Relaxed structures: Rb2CuAuI6

In Rb2CuAuI6, a fraction x of the I atoms was replaced by Br. Every composition used one cell of 10 atoms with 6 of these sites, and the atoms and the lattice relaxed.

Rb2CuAuI6 (I4/mmm), unstable to distortion according to a learned potential, relaxed in PBEsol (Quantum ESPRESSO):
{"group": "I4/mmm", "cell": {"a": 7.994, "c": 11.65}, "sites": [["Au", "2b", 0, 0, 0.5], ["Cu", "2a", 0, 0, 0], ["I", "4e", 0, 0, 0.2122], ["I", "8h", 0.2366, 0.2366, 0.5], ["Rb", "4d", 0, 0.5, 0.25]]}

Rb2CuAuI4Br2 (Fmmm), unstable to distortion according to a learned potential, relaxed in PBEsol (Quantum ESPRESSO):
{"group": "Fmmm", "cell": {"a": 10.682, "b": 11.218, "c": 11.622}, "sites": [["Au", "4b", 0, 0, 0.5], ["Br", "8g", 0.2333, 0, 0.5], ["Cu", "4a", 0, 0, 0], ["I", "8h", 0, 0.2391, 0.5], ["I", "8i", 0, 0, 0.2131], ["Rb", "8f", 0.25, 0.25, 0.25]]}

Rb2CuAuI4Br2 (Fmmm), unstable to distortion according to a learned potential, relaxed in r2SCAN (VASP):
{"group": "Fmmm", "cell": {"a": 10.893, "b": 11.481, "c": 11.912}, "sites": [["Au", "4b", 0, 0, 0.5], ["Br", "8g", 0.2289, 0, 0.5], ["Cu", "4a", 0, 0, 0], ["I", "8h", 0, 0.2343, 0.5], ["I", "8i", 0, 0, 0.2081], ["Rb", "8f", 0.25, 0.25, 0.25]]}

Rb2CuAuI2Br4 (Fmmm), unstable to distortion according to a learned potential, relaxed in PBEsol (Quantum ESPRESSO):
{"group": "Fmmm", "cell": {"a": 10.639, "b": 11.063, "c": 11.099}, "sites": [["Au", "4b", 0, 0, 0.5], ["Br", "8g", 0.2336, 0, 0.5], ["Br", "8h", 0, 0.2074, 0], ["Cu", "4a", 0, 0, 0], ["I", "8i", 0, 0, 0.2594], ["Rb", "8f", 0.25, 0.25, 0.25]]}

Rb2CuAuI2Br4 (Fmmm), unstable to distortion according to a learned potential, relaxed in r2SCAN (VASP):
{"group": "Fmmm", "cell": {"a": 10.841, "b": 11.269, "c": 11.302}, "sites": [["Au", "4b", 0, 0, 0.5], ["Br", "8g", 0.2297, 0, 0.5], ["Br", "8h", 0, 0.204, 0], ["Cu", "4a", 0, 0, 0], ["I", "8i", 0, 0, 0.2625], ["Rb", "8f", 0.25, 0.25, 0.25]]}

Rb2CuAuIBr5 (Fmm2), unstable to distortion according to a learned potential, relaxed in PBEsol (Quantum ESPRESSO):
{"group": "Fmm2", "cell": {"a": 10.58, "b": 11.009, "c": 10.758}, "sites": [["Au", "4a", 0, 0, 0.5066], ["Br", "4a", 0, 0, 0.7415], ["Br", "8c", 0, 0.2089, 0.996], ["Br", "8d", 0.235, 0, 0.5054], ["Cu", "4a", 0, 0, 0.9921], ["I", "4a", 0, 0, 0.2606], ["Rb", "8b", 0.25, 0.25, 0.2482]]}

Rb2CuAuIBr5 (Fmm2), unstable to distortion according to a learned potential, relaxed in r2SCAN (VASP):
{"group": "Fmm2", "cell": {"a": 10.763, "b": 11.212, "c": 10.936}, "sites": [["Au", "4a", 0, 0, 0.5066], ["Br", "4a", 0, 0, 0.7385], ["Br", "8c", 0, 0.2055, 0.9957], ["Br", "8d", 0.2314, 0, 0.5058], ["Cu", "4a", 0, 0, 0.9918], ["I", "4a", 0, 0, 0.2636], ["Rb", "8b", 0.25, 0.25, 0.2483]]}

Rb2CuAuBr6 (I4/mmm), relaxed in PBEsol (Quantum ESPRESSO):
{"group": "I4/mmm", "cell": {"a": 7.408, "c": 10.948}, "sites": [["Au", "2b", 0, 0, 0.5], ["Br", "4e", 0, 0, 0.2102], ["Br", "8h", 0.2379, 0.2379, 0.5], ["Cu", "2a", 0, 0, 0], ["Rb", "4d", 0, 0.5, 0.25]]}

Rb2CuAuBr6 (I4/mmm), relaxed in r2SCAN (VASP):
{"group": "I4/mmm", "cell": {"a": 7.521, "c": 11.143}, "sites": [["Au", "2b", 0, 0, 0.5], ["Br", "4e", 0, 0, 0.2072], ["Br", "8h", 0.2349, 0.2349, 0.5], ["Cu", "2a", 0, 0, 0], ["Rb", "4d", 0, 0.5, 0.25]]}
